Relaxed structures from a DFT study of interstitial H near the interface of pseudomorphic Al0.5Ga0.5N on GaN(0001)

They can include metastable forms and reference structures, such as a clean host or a free molecule. Learned potentials proposed many of the starting structures, and made any amorphous part.

A periodic cell (Al40Ga120HN160, net moment 1 μB), relaxed in r2SCAN:
321
Lattice="12.7344 0 0 0 11.0283 0 0 0 25.6158" pbc="T T T"
N 0.001 1.839 0.726
N 3.181 1.837 0.679
N 6.368 1.839 0.725
N 9.549 1.837 0.679
N 1.589 4.594 0.68
N 4.777 4.596 0.725
N 7.957 4.595 0.679
N 11.144 4.596 0.726
N 3.185 7.354 0.725
N 6.365 7.352 0.679
N 9.552 7.353 0.725
N 12.732 7.351 0.679
N 1.593 10.111 0.725
N 4.773 10.108 0.678
N 7.96 10.11 0.725
N 11.14 10.108 0.679
Ga 1.597 0.922 1.349
Ga 4.77 0.916 1.337
Ga 7.963 0.922 1.349
Ga 11.136 0.916 1.337
Ga 0.005 3.68 1.35
Ga 3.178 3.673 1.337
Ga 6.372 3.679 1.349
Ga 9.545 3.673 1.337
Ga 1.586 6.43 1.337
Ga 4.78 6.437 1.349
Ga 7.953 6.43 1.337
Ga 11.147 6.437 1.349
Ga 3.189 9.194 1.349
Ga 6.361 9.187 1.337
Ga 9.555 9.193 1.349
Ga 12.728 9.187 1.337
N 1.593 0.918 3.301
N 4.773 0.916 3.292
N 7.96 0.918 3.3
N 11.14 0.916 3.294
N 0.001 3.676 3.302
N 3.181 3.674 3.293
N 6.369 3.676 3.3
N 9.548 3.674 3.293
N 1.59 6.431 3.293
N 4.777 6.433 3.3
N 7.956 6.431 3.293
N 11.144 6.433 3.301
N 3.185 9.19 3.3
N 6.365 9.188 3.293
N 9.552 9.19 3.3
N 12.732 9.187 3.293
Ga 3.185 1.837 3.931
Ga 6.366 1.836 3.929
Ga 9.55 1.837 3.931
Ga 12.733 1.836 3.929
Ga 1.593 4.594 3.933
Ga 4.775 4.594 3.928
Ga 7.959 4.595 3.932
Ga 11.141 4.593 3.929
Ga 0 7.351 3.932
Ga 3.183 7.35 3.929
Ga 6.367 7.351 3.933
Ga 9.549 7.35 3.929
Ga 1.591 10.106 3.928
Ga 4.776 10.108 3.933
Ga 7.957 10.107 3.929
Ga 11.143 10.107 3.932
N 3.185 1.835 5.887
N 6.366 1.835 5.886
N 9.548 1.835 5.887
N 12.733 1.833 5.889
N 1.592 4.592 5.891
N 4.776 4.593 5.886
N 7.957 4.593 5.888
N 11.141 4.592 5.889
N -0.001 7.35 5.888
N 3.184 7.349 5.886
N 6.367 7.35 5.889
N 9.549 7.349 5.887
N 1.591 10.104 5.886
N 4.775 10.106 5.889
N 7.957 10.106 5.887
N 11.141 10.104 5.888
Ga 1.594 0.913 6.514
Ga 4.776 0.916 6.52
Ga 7.956 0.915 6.52
Ga 11.138 0.913 6.514
Ga -0.001 3.672 6.517
Ga 3.186 3.672 6.515
Ga 6.366 3.673 6.52
Ga 9.547 3.672 6.516
Ga 1.592 6.433 6.517
Ga 4.775 6.43 6.52
Ga 7.957 6.43 6.52
Ga 11.14 6.432 6.517
Ga -0.001 9.187 6.52
Ga 3.184 9.187 6.52
Ga 6.366 9.187 6.521
Ga 9.548 9.186 6.52
N 1.597 0.909 8.476
N 4.776 0.914 8.479
N 7.956 0.914 8.481
N 11.136 0.909 8.474
N 0 3.669 8.487
N 3.189 3.67 8.474
N 6.366 3.672 8.481
N 9.546 3.67 8.475
N 1.592 6.433 8.477
N 4.775 6.429 8.481
N 7.957 6.429 8.479
N 11.141 6.432 8.48
N -0.001 9.184 8.48
N 3.185 9.185 8.482
N 6.366 9.186 8.479
N 9.547 9.184 8.482
Ga 3.187 1.834 9.105
Ga 6.365 1.833 9.112
Ga 9.547 1.833 9.104
Ga 12.732 1.815 9.079
Ga 1.604 4.596 9.089
Ga 4.776 4.591 9.111
Ga 7.956 4.593 9.108
Ga 11.131 4.593 9.093
Ga 0 7.348 9.109
Ga 3.185 7.348 9.11
Ga 6.367 7.35 9.11
Ga 9.545 7.348 9.111
Ga 1.592 10.099 9.109
Ga 4.777 10.106 9.109
Ga 7.955 10.104 9.112
Ga 11.14 10.1 9.106
N 3.186 1.836 11.07
N 6.362 1.833 11.076
N 9.548 1.835 11.069
N 12.73 1.796 11.056
N 1.599 4.589 11.059
N 4.773 4.591 11.076
N 7.959 4.593 11.071
N 11.136 4.584 11.068
N 0 7.344 11.076
N 3.182 7.346 11.077
N 9.545 7.344 11.078
N 6.368 7.351 11.072
N 1.589 10.098 11.077
N 4.777 10.107 11.07
N 7.954 10.104 11.076
N 11.141 10.1 11.07
Ga 0.005 3.629 11.547
Ga 1.603 0.906 11.685
Ga 4.775 0.913 11.71
Ga 7.954 0.914 11.699
Ga 11.126 0.903 11.693
Ga 3.189 3.67 11.706
Ga 6.367 3.672 11.697
Ga 9.541 3.669 11.7
Ga 1.596 6.431 11.703
Ga 4.779 6.431 11.701
Ga 7.952 6.428 11.711
Ga 11.136 6.431 11.693
Ga 3.188 9.187 11.697
Ga 6.363 9.185 11.711
Ga 9.546 9.186 11.697
Ga 12.73 9.183 11.709
H 12.707 4.82 13.264
N 0.044 3.845 13.608
N 4.742 0.9 13.683
N 7.986 0.935 13.658
N 11.107 0.916 13.675
N 1.618 0.963 13.651
N 9.492 3.649 13.682
N 3.176 3.655 13.685
N 6.397 3.691 13.657
N 1.566 6.412 13.69
N 7.927 6.415 13.686
N 11.173 6.438 13.666
N 4.808 6.455 13.661
N 3.213 9.218 13.657
N 6.334 9.173 13.684
N 9.58 9.213 13.657
N 12.701 9.175 13.685
Al 3.197 1.84 14.268
Ga 6.366 1.837 14.277
Al 9.532 1.833 14.268
Ga 12.727 1.759 14.291
Al 1.702 4.621 14.32
Ga 4.796 4.602 14.28
Al 7.935 4.599 14.267
Al 0.001 7.359 14.275
Ga 3.195 7.367 14.277
Al 6.366 7.357 14.265
Ga 9.542 7.365 14.277
Ga 1.595 10.108 14.275
Al 4.778 10.112 14.264
Ga 7.954 10.11 14.276
Al 11.136 10.103 14.263
Ga 11.002 4.621 14.354
N 3.152 1.824 16.161
N 9.513 1.823 16.162
N 0.028 1.88 16.215
N 6.396 1.859 16.238
N 1.57 4.581 16.181
N 4.807 4.617 16.24
N 7.924 4.579 16.162
N 6.334 7.336 16.161
N 12.7 7.338 16.166
N 3.213 7.377 16.238
N 9.58 7.375 16.237
N 1.619 10.138 16.233
N 4.742 10.094 16.16
N 7.987 10.13 16.236
N 11.109 10.101 16.157
N 11.16 4.617 16.264
Al 1.604 0.93 16.804
Ga 4.77 0.915 16.809
Al 7.957 0.922 16.805
Ga 11.123 0.92 16.812
Al 0.007 3.694 16.812
Ga 3.191 3.669 16.826
Al 6.37 3.681 16.807
Ga 9.521 3.666 16.832
Ga 1.587 6.445 16.82
Al 4.781 6.442 16.805
Ga 7.948 6.434 16.81
Al 11.144 6.454 16.818
Al 3.189 9.201 16.803
Ga 6.358 9.188 16.808
Al 9.552 9.2 16.803
Ga 12.725 9.195 16.81
N 1.623 0.948 18.691
N 7.993 0.943 18.696
N 0.034 3.702 18.696
N 6.402 3.7 18.698
N 4.809 6.458 18.696
N 11.177 6.459 18.702
N 3.216 9.217 18.694
N 9.586 9.216 18.694
N 4.742 0.904 18.766
N 11.111 0.907 18.763
N 3.153 3.661 18.774
N 9.515 3.66 18.777
N 1.559 6.42 18.771
N 7.926 6.418 18.767
N 6.334 9.175 18.765
N 12.701 9.177 18.765
Ga 0.007 1.848 19.343
Al 3.179 1.838 19.34
Ga 6.374 1.846 19.34
Al 9.543 1.836 19.343
Al 1.588 4.598 19.341
Ga 4.785 4.606 19.343
Al 7.95 4.598 19.343
Ga 11.149 4.605 19.344
Ga 3.193 7.363 19.341
Al 6.362 7.354 19.338
Ga 9.555 7.363 19.342
Al 12.729 7.356 19.342
Ga 1.599 10.119 19.338
Al 4.77 10.11 19.337
Ga 7.965 10.117 19.338
Al 11.137 10.11 19.337
N 3.146 1.819 21.227
N 9.515 1.819 21.228
N 1.555 4.577 21.228
N 7.922 4.578 21.23
N 6.331 7.334 21.226
N 12.698 7.336 21.228
N 4.739 10.091 21.225
N 11.106 10.092 21.225
N 0.03 1.86 21.297
N 6.398 1.859 21.297
N 4.806 4.616 21.299
N 11.173 4.616 21.298
N 3.214 7.374 21.297
N 9.581 7.374 21.297
N 1.622 10.132 21.295
N 7.989 10.13 21.296
Al 1.596 0.924 21.871
Ga 4.766 0.916 21.869
Al 7.962 0.923 21.87
Ga 11.133 0.916 21.871
Al 0.004 3.682 21.872
Ga 3.174 3.673 21.869
Al 6.371 3.681 21.871
Ga 9.54 3.673 21.87
Ga 1.582 6.431 21.87
Al 4.779 6.439 21.87
Ga 7.948 6.432 21.87
Al 11.146 6.44 21.87
Al 3.187 9.197 21.869
Ga 6.357 9.188 21.868
Al 9.554 9.196 21.869
Ga 12.724 9.189 21.869
N 1.627 0.942 23.76
N 4.74 0.901 23.823
N 7.994 0.942 23.76
N 11.108 0.901 23.823
N 0.035 3.699 23.761
N 3.148 3.658 23.823
N 6.403 3.698 23.761
N 9.516 3.658 23.823
N 1.557 6.415 23.823
N 7.924 6.415 23.823
N 4.811 6.456 23.76
N 11.178 6.456 23.76
N 3.219 9.213 23.759
N 6.332 9.172 23.822
N 9.586 9.213 23.76
N 12.699 9.172 23.823
Ga 0.005 1.843 24.395
Al 3.18 1.838 24.401
Ga 6.372 1.842 24.393
Al 9.547 1.838 24.401
Al 1.588 4.595 24.401
Ga 4.78 4.6 24.393
Al 7.955 4.595 24.401
Ga 11.147 4.6 24.394
Ga 3.188 7.357 24.393
Al 6.364 7.352 24.401
Ga 9.555 7.357 24.393
Al 12.731 7.352 24.401
Ga 1.597 10.114 24.394
Al 4.772 10.109 24.4
Ga 7.963 10.114 24.393
Al 11.139 10.109 24.401

A periodic cell (Al40Ga120HN160, charge -1), relaxed in r2SCAN:
321
Lattice="12.7344 0 0 0 11.0283 0 0 0 25.6158" pbc="T T T"
N 0 1.841 0.723
N 3.181 1.839 0.677
N 6.367 1.841 0.723
N 9.547 1.839 0.677
N 1.588 4.596 0.676
N 4.776 4.598 0.723
N 7.955 4.596 0.677
N 11.142 4.598 0.722
N 3.184 7.355 0.722
N 6.364 7.354 0.678
N 9.551 7.355 0.722
N 12.731 7.353 0.675
N 1.592 10.112 0.722
N 4.772 10.11 0.678
N 7.959 10.113 0.723
N 11.139 10.11 0.677
Ga 1.595 0.924 1.344
Ga 4.769 0.918 1.334
Ga 7.962 0.924 1.346
Ga 11.135 0.918 1.332
Ga 0.003 3.681 1.344
Ga 3.176 3.675 1.332
Ga 6.371 3.681 1.345
Ga 9.544 3.675 1.332
Ga 1.585 6.432 1.331
Ga 4.779 6.438 1.345
Ga 7.952 6.432 1.333
Ga 11.146 6.438 1.344
Ga 3.187 9.195 1.345
Ga 6.36 9.189 1.334
Ga 9.554 9.195 1.345
Ga 12.727 9.189 1.331
N 1.592 0.922 3.297
N 4.772 0.92 3.291
N 7.958 0.922 3.299
N 11.138 0.92 3.29
N 0 3.679 3.297
N 3.18 3.677 3.29
N 6.367 3.678 3.298
N 9.546 3.676 3.29
N 1.588 6.434 3.289
N 4.776 6.436 3.298
N 7.955 6.434 3.29
N 11.142 6.436 3.297
N 3.184 9.194 3.298
N 6.363 9.192 3.291
N 9.55 9.194 3.298
N 12.73 9.191 3.288
Ga 3.183 1.84 3.933
Ga 6.364 1.84 3.932
Ga 9.549 1.84 3.933
Ga 12.731 1.839 3.929
Ga 1.591 4.597 3.931
Ga 4.773 4.596 3.929
Ga 7.957 4.597 3.932
Ga 11.139 4.596 3.928
Ga -0.001 7.355 3.93
Ga 3.181 7.354 3.928
Ga 6.366 7.355 3.932
Ga 9.547 7.354 3.928
Ga 1.589 10.111 3.927
Ga 4.775 10.113 3.933
Ga 7.956 10.111 3.93
Ga 11.141 10.112 3.931
N 3.182 1.839 5.885
N 6.364 1.841 5.887
N 9.548 1.839 5.885
N 12.732 1.837 5.883
N 1.591 4.596 5.883
N 4.774 4.596 5.882
N 7.956 4.596 5.885
N 11.139 4.595 5.881
N 3.183 7.355 5.882
N 6.366 7.356 5.884
N 9.547 7.354 5.882
N 12.732 7.354 5.882
N 1.589 10.111 5.88
N 4.775 10.113 5.886
N 7.956 10.112 5.885
N 11.14 10.111 5.882
Ga 1.591 0.919 6.524
Ga 4.773 0.923 6.528
Ga 7.956 0.922 6.528
Ga 11.139 0.919 6.524
Ga 3.182 3.677 6.523
Ga 6.364 3.678 6.528
Ga 9.547 3.677 6.523
Ga 12.731 3.676 6.521
Ga 1.59 6.435 6.519
Ga 4.774 6.433 6.521
Ga 7.956 6.434 6.522
Ga 11.139 6.434 6.52
Ga 3.181 9.194 6.521
Ga 6.365 9.193 6.525
Ga 9.548 9.193 6.522
Ga 12.732 9.193 6.521
N 1.593 0.916 8.476
N 4.772 0.924 8.48
N 7.955 0.923 8.482
N 11.136 0.916 8.473
N 3.183 3.676 8.472
N 6.363 3.679 8.483
N 9.545 3.676 8.473
N 12.731 3.673 8.47
N 1.593 6.436 8.467
N 4.777 6.431 8.472
N 7.953 6.432 8.471
N 11.137 6.435 8.469
N 3.182 9.198 8.472
N 6.365 9.193 8.477
N 9.547 9.196 8.474
N 12.732 9.193 8.469
Ga 3.179 1.843 9.124
Ga 6.363 1.841 9.124
Ga 9.551 1.841 9.122
Ga 12.73 1.83 9.109
Ga 1.59 4.596 9.109
Ga 4.768 4.595 9.126
Ga 7.959 4.596 9.122
Ga 11.137 4.594 9.111
Ga -0.001 7.354 9.107
Ga 3.187 7.357 9.103
Ga 6.366 7.354 9.116
Ga 9.542 7.355 9.107
Ga 1.586 10.106 9.124
Ga 4.774 10.115 9.118
Ga 7.956 10.112 9.121
Ga 11.144 10.107 9.121
N 1.587 4.598 11.049
N 0 7.349 11.047
N 3.2 7.364 11.044
N 9.531 7.36 11.05
N 3.177 1.846 11.076
N 6.362 1.843 11.078
N 9.554 1.842 11.073
N 12.729 1.816 11.052
N 4.763 4.594 11.08
N 7.961 4.597 11.073
N 11.136 4.592 11.056
N 6.368 7.359 11.066
N 1.583 10.098 11.077
N 4.777 10.121 11.069
N 7.954 10.115 11.075
N 11.146 10.1 11.072
Ga 1.587 0.912 11.71
Ga 4.767 0.929 11.722
Ga 7.96 0.928 11.71
Ga 11.14 0.908 11.719
Ga 3.157 3.687 11.746
Ga 6.363 3.684 11.713
Ga 9.558 3.682 11.739
Ga 12.732 3.66 11.681
Ga 1.608 6.444 11.684
Ga 4.776 6.438 11.705
Ga 7.955 6.435 11.716
Ga 11.129 6.44 11.679
Ga 3.186 9.193 11.705
Ga 6.363 9.195 11.717
Ga 9.548 9.191 11.706
Ga 12.73 9.164 11.745
N 0.022 3.606 13.595
N 1.656 6.471 13.601
N 11.096 6.487 13.594
N 1.625 0.911 13.661
N 4.739 0.92 13.686
N 7.987 0.949 13.661
N 11.103 0.873 13.682
N 3.105 3.683 13.704
N 6.39 3.705 13.663
N 9.534 3.667 13.695
N 7.913 6.418 13.679
N 4.825 6.455 13.654
N 12.701 9.117 13.704
N 3.23 9.227 13.654
N 6.334 9.182 13.683
N 9.566 9.218 13.657
Al 9.56 1.849 14.263
Ga 12.732 1.811 14.263
Al 3.163 1.858 14.266
Ga 6.365 1.853 14.276
Ga 4.746 4.599 14.274
Al 7.969 4.596 14.263
Ga 11.236 4.649 14.299
Al 1.457 4.681 14.306
Al 0.008 7.194 14.306
Ga 3.21 7.37 14.259
Al 6.368 7.356 14.263
Ga 9.534 7.361 14.263
Ga 1.58 10.079 14.275
Al 4.775 10.127 14.263
Ga 7.959 10.123 14.275
Al 11.15 10.079 14.266
H 0.034 5.534 14.889
N 3.155 1.817 16.166
N 9.511 1.816 16.163
N 0.028 1.857 16.234
N 6.396 1.858 16.239
N 1.596 4.555 16.222
N 4.81 4.616 16.239
N 7.919 4.578 16.163
N 6.334 7.336 16.162
N 3.214 7.373 16.232
N 9.58 7.371 16.234
N 12.7 7.378 16.222
N 1.625 10.134 16.241
N 4.744 10.092 16.162
N 7.986 10.127 16.238
N 11.105 10.097 16.166
N 11.139 4.595 16.283
Al 1.597 0.927 16.796
Ga 4.766 0.915 16.801
Al 7.962 0.922 16.798
Ga 11.132 0.92 16.798
Al 0.003 3.685 16.808
Ga 3.19 3.667 16.815
Al 6.37 3.684 16.796
Ga 9.531 3.667 16.809
Ga 1.577 6.427 16.811
Al 4.776 6.437 16.795
Ga 7.953 6.429 16.799
Al 11.151 6.434 16.808
Al 3.185 9.193 16.796
Ga 6.358 9.186 16.8
Al 9.556 9.193 16.797
Ga 12.727 9.205 16.815
N 1.628 0.944 18.697
N 7.991 0.939 18.697
N 0.033 3.695 18.709
N 6.401 3.698 18.697
N 4.81 6.455 18.696
N 11.173 6.456 18.709
N 3.218 9.213 18.696
N 9.584 9.213 18.697
N 4.744 0.9 18.767
N 11.107 0.904 18.767
N 3.162 3.654 18.784
N 9.507 3.654 18.779
N 1.562 6.419 18.78
N 7.925 6.416 18.767
N 6.334 9.172 18.766
N 12.702 9.187 18.785
Ga 0.006 1.843 19.332
Al 3.181 1.836 19.335
Ga 6.373 1.844 19.329
Al 9.543 1.836 19.333
Al 1.591 4.593 19.328
Ga 4.784 4.601 19.334
Al 7.951 4.594 19.333
Ga 11.144 4.598 19.328
Ga 3.191 7.359 19.331
Al 6.362 7.351 19.329
Ga 9.556 7.358 19.332
Al 12.729 7.357 19.328
Ga 1.6 10.12 19.333
Al 4.77 10.107 19.329
Ga 7.965 10.114 19.329
Al 11.136 10.113 19.334
N 3.148 1.817 21.231
N 9.513 1.817 21.229
N 1.556 4.575 21.227
N 7.92 4.578 21.229
N 6.33 7.334 21.225
N 12.697 7.335 21.227
N 4.739 10.09 21.226
N 11.102 10.092 21.23
N 0.03 1.856 21.299
N 6.397 1.858 21.297
N 4.808 4.617 21.301
N 11.171 4.614 21.298
N 3.216 7.373 21.299
N 9.579 7.373 21.299
N 1.624 10.13 21.3
N 7.988 10.129 21.296
Al 1.595 0.923 21.864
Ga 4.766 0.915 21.861
Al 7.961 0.923 21.863
Ga 11.132 0.916 21.862
Al 0.003 3.681 21.86
Ga 3.174 3.673 21.858
Al 6.37 3.681 21.864
Ga 9.54 3.673 21.859
Ga 1.582 6.43 21.857
Al 4.779 6.438 21.863
Ga 7.948 6.431 21.861
Al 11.145 6.437 21.859
Al 3.187 9.195 21.863
Ga 6.357 9.187 21.86
Al 9.552 9.195 21.863
Ga 12.724 9.188 21.858
N 1.626 0.942 23.761
N 4.74 0.9 23.823
N 7.993 0.941 23.759
N 11.106 0.902 23.823
N 0.035 3.699 23.758
N 3.148 3.658 23.822
N 6.402 3.698 23.76
N 9.514 3.658 23.822
N 1.556 6.415 23.82
N 7.923 6.415 23.823
N 4.811 6.457 23.76
N 11.177 6.456 23.758
N 3.219 9.213 23.76
N 6.331 9.172 23.822
N 9.585 9.213 23.76
N 12.698 9.173 23.821
Ga 0.003 1.844 24.386
Al 3.18 1.839 24.394
Ga 6.371 1.842 24.387
Al 9.546 1.839 24.394
Al 1.588 4.596 24.392
Ga 4.779 4.6 24.386
Al 7.955 4.595 24.394
Ga 11.146 4.6 24.384
Ga 3.187 7.357 24.385
Al 6.363 7.353 24.395
Ga 9.554 7.357 24.385
Al 12.73 7.353 24.392
Ga 1.595 10.114 24.385
Al 4.771 10.11 24.395
Ga 7.962 10.114 24.387
Al 11.138 10.11 24.394

A periodic cell (Al40Ga120HN160, charge -1), relaxed in r2SCAN:
321
Lattice="12.7344 0 0 0 11.0283 0 0 0 25.6158" pbc="T T T"
N 0.003 1.842 0.721
N 3.183 1.84 0.677
N 6.369 1.842 0.723
N 9.549 1.84 0.676
N 1.591 4.597 0.676
N 4.777 4.599 0.723
N 7.957 4.597 0.676
N 11.145 4.599 0.722
N -0.001 7.354 0.676
N 3.186 7.356 0.724
N 6.365 7.353 0.678
N 9.552 7.356 0.722
N 1.595 10.113 0.722
N 4.774 10.11 0.678
N 7.96 10.113 0.722
N 11.141 10.111 0.675
Ga 1.598 0.924 1.347
Ga 4.77 0.918 1.336
Ga 7.964 0.925 1.347
Ga 11.137 0.918 1.333
Ga 0.006 3.682 1.346
Ga 3.179 3.676 1.336
Ga 6.372 3.682 1.348
Ga 9.545 3.676 1.334
Ga 1.587 6.433 1.336
Ga 7.954 6.433 1.336
Ga 11.148 6.44 1.347
Ga 3.189 9.195 1.349
Ga 6.362 9.189 1.337
Ga 9.556 9.196 1.346
Ga 12.729 9.19 1.334
Ga 4.781 6.439 1.351
N 1.596 0.922 3.298
N 4.774 0.919 3.291
N 7.959 0.922 3.298
N 11.141 0.92 3.288
N 0.003 3.681 3.296
N 3.183 3.679 3.291
N 6.368 3.681 3.298
N 9.548 3.679 3.289
N 1.591 6.436 3.291
N 4.777 6.436 3.303
N 7.956 6.436 3.291
N 11.145 6.44 3.298
N 3.187 9.192 3.3
N 6.364 9.19 3.293
N 9.553 9.195 3.295
N 12.733 9.192 3.288
Ga 0 1.841 3.928
Ga 3.186 1.843 3.935
Ga 6.365 1.842 3.931
Ga 9.552 1.841 3.931
Ga 1.594 4.599 3.935
Ga 4.775 4.597 3.938
Ga 7.959 4.599 3.935
Ga 11.142 4.599 3.929
Ga 0.003 7.357 3.935
Ga 3.183 7.353 3.937
Ga 6.369 7.354 3.94
Ga 9.548 7.356 3.932
Ga 1.591 10.11 3.931
Ga 4.777 10.112 3.938
Ga 7.958 10.11 3.931
Ga 11.144 10.112 3.933
N 0.003 1.84 5.877
N 3.188 1.845 5.884
N 6.363 1.844 5.882
N 9.549 1.841 5.879
N 1.595 4.6 5.885
N 4.776 4.597 5.892
N 7.957 4.6 5.885
N 11.143 4.603 5.878
N 0.005 7.36 5.885
N 3.184 7.352 5.891
N 6.368 7.353 5.893
N 9.546 7.36 5.883
N 1.593 10.108 5.882
N 4.776 10.111 5.89
N 7.958 10.108 5.882
N 11.143 10.111 5.882
Ga 1.597 0.919 6.515
Ga 4.776 0.923 6.529
Ga 7.953 0.919 6.515
Ga 11.143 0.922 6.519
Ga 0.001 3.681 6.519
Ga 3.182 3.681 6.535
Ga 6.37 3.68 6.535
Ga 9.551 3.681 6.52
Ga 1.59 6.434 6.535
Ga 4.775 6.434 6.534
Ga 7.962 6.434 6.535
Ga 11.143 6.445 6.517
Ga -0.001 9.197 6.532
Ga 3.183 9.191 6.53
Ga 6.368 9.191 6.531
Ga 9.552 9.197 6.532
N 1.609 0.913 8.457
N 4.776 0.919 8.479
N 7.942 0.913 8.457
N 11.143 0.927 8.459
N -0.001 3.681 8.462
N 3.179 3.681 8.487
N 6.372 3.681 8.489
N 9.553 3.681 8.461
N 1.588 6.433 8.487
N 4.775 6.432 8.488
N 7.964 6.433 8.487
N 11.143 6.46 8.459
N 3.185 9.186 8.484
N 6.366 9.186 8.482
N 9.553 9.204 8.485
N 12.732 9.204 8.483
Ga 0.013 1.835 9.093
Ga 3.185 1.84 9.119
Ga 6.367 1.839 9.122
Ga 9.539 1.836 9.091
Ga 1.577 4.591 9.144
Ga 4.775 4.592 9.13
Ga 7.977 4.591 9.144
Ga 11.142 4.618 9.094
Ga 3.18 7.347 9.127
Ga 6.372 7.349 9.125
Ga -0.001 7.366 9.122
Ga 9.553 7.365 9.125
Ga 1.593 10.114 9.121
Ga 4.777 10.109 9.121
Ga 7.956 10.113 9.121
Ga 11.144 10.136 9.143
N 0.074 1.801 11.007
N 9.477 1.802 11.002
N 11.141 4.689 11.009
N 3.201 1.842 11.072
N 6.35 1.839 11.078
N 1.56 4.582 11.093
N 4.774 4.588 11.086
N 7.997 4.581 11.094
N 3.18 7.34 11.084
N 6.372 7.343 11.078
N 0.01 7.386 11.075
N 9.542 7.383 11.08
N 1.605 10.101 11.077
N 4.778 10.106 11.075
N 7.942 10.101 11.078
N 11.145 10.163 11.093
Ga 1.612 0.915 11.693
Ga 4.774 0.919 11.718
Ga 7.943 0.915 11.693
Ga 12.63 3.622 11.742
Ga 3.162 3.679 11.717
Ga 6.39 3.681 11.707
Ga 1.575 6.419 11.717
Ga 4.777 6.426 11.709
Ga 7.973 6.419 11.718
Ga 11.144 6.468 11.693
Ga 3.186 9.181 11.707
Ga 6.365 9.179 11.717
Ga 9.562 9.224 11.708
Ga 12.724 9.222 11.718
Ga 11.14 1.051 11.752
Ga 9.657 3.619 11.751
H 11.142 2.763 12.369
N 1.622 0.943 13.658
N 4.745 0.905 13.688
N 7.992 0.943 13.658
N 11.11 0.859 13.749
N 0.071 3.721 13.72
N 3.159 3.663 13.691
N 6.393 3.7 13.667
N 9.48 3.684 13.748
N 1.569 6.424 13.691
N 7.921 6.425 13.691
N 4.807 6.457 13.666
N 11.175 6.453 13.659
N 3.217 9.215 13.664
N 6.335 9.178 13.688
N 9.579 9.205 13.669
N 12.708 9.169 13.692
Al 3.181 1.843 14.263
Ga 6.373 1.845 14.274
Al 9.559 1.847 14.272
Ga 12.725 1.848 14.278
Al 1.611 4.609 14.28
Ga 4.777 4.598 14.276
Al 7.943 4.609 14.28
Ga 11.143 4.588 14.278
Al 0.002 7.35 14.262
Ga 3.186 7.361 14.276
Al 6.367 7.36 14.265
Ga 9.552 7.35 14.273
Ga 1.59 10.118 14.273
Al 4.776 10.116 14.263
Ga 7.965 10.117 14.274
Al 11.144 10.093 14.281
N 3.151 1.823 16.164
N 9.514 1.821 16.176
N 0.033 1.857 16.25
N 6.397 1.86 16.241
N 1.572 4.587 16.181
N 4.805 4.617 16.242
N 7.913 4.588 16.182
N 11.172 4.618 16.25
N 6.332 7.34 16.165
N 12.704 7.333 16.165
N 3.216 7.377 16.241
N 9.579 7.37 16.241
N 1.622 10.13 16.24
N 4.743 10.096 16.163
N 7.989 10.13 16.241
N 11.11 10.078 16.183
Al 1.595 0.925 16.8
Ga 4.768 0.92 16.801
Al 7.963 0.925 16.802
Ga 11.136 0.913 16.797
Al 0.008 3.684 16.794
Ga 3.18 3.675 16.809
Al 6.368 3.683 16.805
Ga 9.539 3.678 16.797
Ga 1.587 6.436 16.808
Al 4.78 6.44 16.8
Ga 7.949 6.436 16.808
Al 11.147 6.438 16.8
Al 3.188 9.198 16.798
Ga 6.359 9.192 16.802
Al 9.553 9.191 16.803
Ga 12.729 9.184 16.806
N 1.629 0.942 18.698
N 7.992 0.941 18.7
N 0.036 3.701 18.697
N 6.399 3.698 18.702
N 4.811 6.457 18.698
N 11.178 6.459 18.699
N 3.22 9.214 18.697
N 9.583 9.212 18.701
N 4.743 0.903 18.767
N 11.111 0.902 18.767
N 3.154 3.659 18.772
N 9.517 3.662 18.767
N 1.561 6.42 18.772
N 7.926 6.42 18.772
N 6.334 9.175 18.767
N 12.705 9.174 18.771
Ga 0.007 1.846 19.327
Al 3.18 1.838 19.333
Ga 6.374 1.845 19.333
Al 9.547 1.839 19.328
Al 1.588 4.596 19.33
Ga 4.783 4.603 19.335
Al 7.954 4.596 19.33
Ga 11.15 4.602 19.327
Ga 3.192 7.361 19.333
Al 6.362 7.354 19.333
Ga 9.558 7.359 19.334
Al 12.73 7.353 19.334
Ga 1.6 10.117 19.332
Al 4.771 10.111 19.331
Ga 7.965 10.117 19.333
Al 11.138 10.11 19.329
N 3.149 1.82 21.227
N 9.515 1.82 21.224
N 1.557 4.578 21.226
N 7.923 4.578 21.226
N 6.331 7.335 21.227
N 12.699 7.334 21.228
N 4.74 10.092 21.226
N 11.107 10.091 21.225
N 0.032 1.859 21.294
N 6.398 1.859 21.297
N 4.807 4.617 21.298
N 11.174 4.616 21.294
N 3.216 7.374 21.297
N 9.582 7.373 21.298
N 1.624 10.13 21.297
N 7.99 10.13 21.297
Al 1.596 0.925 21.863
Ga 4.767 0.917 21.863
Al 7.964 0.925 21.863
Ga 11.134 0.917 21.859
Al 0.004 3.681 21.861
Ga 3.175 3.674 21.862
Al 6.372 3.682 21.863
Ga 9.542 3.674 21.859
Ga 1.584 6.431 21.861
Al 4.78 6.439 21.865
Ga 7.95 6.431 21.861
Al 11.147 6.438 21.863
Al 3.188 9.196 21.864
Ga 6.358 9.188 21.863
Al 9.555 9.196 21.863
Ga 12.726 9.188 21.861
N 1.628 0.943 23.758
N 4.741 0.901 23.822
N 7.995 0.943 23.758
N 11.108 0.902 23.819
N 0.036 3.7 23.757
N 3.15 3.659 23.821
N 6.403 3.7 23.759
N 9.516 3.659 23.82
N 1.558 6.416 23.821
N 7.924 6.416 23.821
N 4.812 6.457 23.759
N 11.179 6.457 23.758
N 3.22 9.214 23.759
N 6.333 9.173 23.822
N 9.587 9.214 23.758
N 12.7 9.173 23.821
Ga 0.005 1.844 24.387
Al 3.181 1.839 24.396
Ga 6.373 1.844 24.388
Al 9.548 1.839 24.395
Al 1.589 4.596 24.396
Ga 4.781 4.601 24.389
Al 7.956 4.596 24.396
Ga 11.148 4.601 24.387
Ga 3.189 7.358 24.389
Al 6.364 7.353 24.397
Ga 9.556 7.358 24.387
Al 12.732 7.353 24.395
Ga 1.597 10.115 24.388
Al 4.773 10.11 24.397
Ga 7.964 10.115 24.388
Al 11.14 10.111 24.395
